Relaxed structures: P63mc ZnS(10-10) [4H polytype] on Pnma SrH2(001)

1 cell of ZnS(10-10) on 2 of SrH2(001), with [1-210] along [010]; the film is strained by +1.7% and +0.9% in the plane and −0.9% along its normal. The learned potential PET-MAD placed the film on the substrate, for up to three pairs of terminations. DFT then relaxed up to 6 Å on each side of the interface, with the rest of the substrate held and the rest of the film rigid, and the same atoms of each slab alone.

The interface (40 H, 24 S, 20 Sr and 24 Zn atoms), relaxed in r2SCAN+rVV10:
108
Lattice="3.8313 0 0 0 12.638 0 0 0 50.4" pbc="T T F"
H 0.965 6.107 6.912
H 0.965 12.426 6.912
Sr 2.876 4.748 7.307
Sr 2.876 11.067 7.307
H 2.874 2.343 7.363
H 2.874 8.662 7.363
H 0.958 4.014 8.546
H 0.958 10.333 8.546
Sr 0.959 1.609 8.701
Sr 0.959 7.928 8.701
H 2.87 6.146 9.328
H 2.87 12.465 9.328
H 2.872 3.001 10.33
H 2.872 9.32 10.33
Sr 0.958 4.798 10.802
Sr 0.958 11.117 10.802
H 0.958 0.925 11.076
H 0.958 7.244 11.076
H 2.874 5.398 12.101
H 2.874 11.717 12.101
Sr 2.874 1.513 12.403
Sr 2.874 7.832 12.403
H 0.958 3.328 12.881
H 0.958 9.647 12.881
H 0.958 0.169 13.928
H 0.958 6.488 13.928
Sr 2.874 4.673 14.406
Sr 2.874 10.992 14.406
H 2.874 2.239 14.708
H 2.874 8.558 14.708
H 0.958 4.08 15.744
H 0.958 10.399 15.744
Sr 0.958 1.646 16.046
Sr 0.958 7.965 16.046
H 2.874 6.15 16.524
H 2.874 12.469 16.524
H 2.874 2.991 17.571
H 2.874 9.31 17.571
Sr 0.958 4.806 18.049
Sr 0.958 11.125 18.049
H 0.958 0.921 18.351
H 0.958 7.24 18.351
H 2.873 11.731 19.318
H 2.873 5.384 19.433
Sr 2.873 7.829 19.582
Sr 2.873 1.506 19.761
H 0.957 9.543 20.043
H 0.957 3.455 20.31
H 0.956 0.24 21.013
H 0.956 6.295 21.327
Sr 2.87 10.961 21.572
Sr 2.872 4.688 21.753
H 2.871 8.509 21.802
H 2.871 2.377 22.165
H 0.954 10.442 22.739
Sr 0.955 8.141 23.101
H 2.87 12.624 23.146
Sr 0.955 1.163 23.398
H 2.87 6.413 23.628
H 0.956 3.564 24.234
S 2.87 9.183 25.109
Zn 2.87 6.838 25.271
Zn 0.955 3.726 25.884
S 0.954 12.421 26.024
Zn 0.954 10.125 26.107
S 0.954 6.052 26.214
S 2.87 2.917 26.996
Zn 2.87 0.522 27.094
S 0.955 9.284 28.295
Zn 0.955 6.961 28.369
Zn 2.87 3.704 29.236
S 2.87 6.068 29.333
Zn 2.871 10.108 29.33
S 2.87 12.44 29.318
Zn 0.954 0.595 30.378
S 0.955 2.946 30.373
Zn 2.87 6.915 31.49
S 2.871 9.267 31.497
Zn 0.955 3.752 32.561
S 0.955 6.104 32.56
Zn 0.955 10.072 32.565
S 0.955 12.423 32.566
Zn 2.87 0.595 33.635
S 2.87 2.946 33.63
Zn 0.955 6.915 34.747
S 0.955 9.267 34.754
Zn 2.87 3.752 35.817
S 2.87 6.104 35.817
Zn 2.87 10.072 35.821
S 2.87 12.423 35.822
Zn 0.954 0.595 36.892
S 0.955 2.946 36.887
Zn 2.87 6.915 38.004
S 2.871 9.267 38.01
Zn 0.955 10.083 39.034
Zn 0.955 3.775 39.074
S 0.955 6.123 39.057
S 0.955 12.434 39.093
Zn 2.87 0.721 40.067
S 2.87 3.02 40.182
Zn 0.955 6.67 41.341
S 0.955 9.242 41.255
Zn 2.869 10.291 41.782
S 2.868 12.484 42.347
S 2.87 6.215 42.45
Zn 2.87 3.924 42.487
Zn 0.952 1.031 42.862
S 0.955 3.089 43.514

The strained slab of P63mc ZnS(10-10) [4H polytype] alone (24 S and 24 Zn atoms), relaxed in r2SCAN+rVV10:
48
Lattice="3.8313 0 0 0 12.638 0 0 0 32" pbc="T T F"
S 2.868 9.413 6.666
Zn 2.868 7.356 7.338
Zn 0.953 10.246 7.693
S 0.953 12.536 7.737
S 0.952 6.176 7.846
Zn 0.952 3.979 8.397
Zn 2.868 0.352 8.847
S 2.868 2.93 8.925
S 0.954 9.337 10.01
Zn 0.954 7.045 10.136
Zn 2.87 3.75 11.148
S 2.87 6.11 11.102
Zn 2.87 10.1 11.109
S 2.87 12.445 11.136
Zn 0.954 0.595 12.188
S 0.955 2.946 12.183
Zn 2.87 6.914 13.3
S 2.871 9.267 13.306
Zn 0.955 3.752 14.37
S 0.955 6.104 14.37
Zn 0.955 10.072 14.374
S 0.955 12.422 14.375
Zn 2.87 0.595 15.444
S 2.87 2.946 15.44
Zn 0.955 6.914 16.556
S 0.955 9.267 16.563
Zn 2.87 3.752 17.627
S 2.87 6.104 17.627
Zn 2.87 10.072 17.631
S 2.87 12.422 17.632
Zn 0.954 0.595 18.701
S 0.955 2.946 18.696
Zn 2.87 6.914 19.813
S 2.871 9.267 19.82
Zn 0.955 10.083 20.844
Zn 0.955 3.775 20.884
S 0.955 6.122 20.866
S 0.955 12.434 20.903
Zn 2.87 0.721 21.876
S 2.87 3.02 21.992
S 0.955 9.242 23.064
Zn 0.955 6.67 23.151
Zn 2.869 10.291 23.592
S 2.868 12.484 24.157
Zn 2.87 3.924 24.296
S 2.87 6.215 24.259
Zn 0.952 1.031 24.671
S 0.955 3.089 25.324
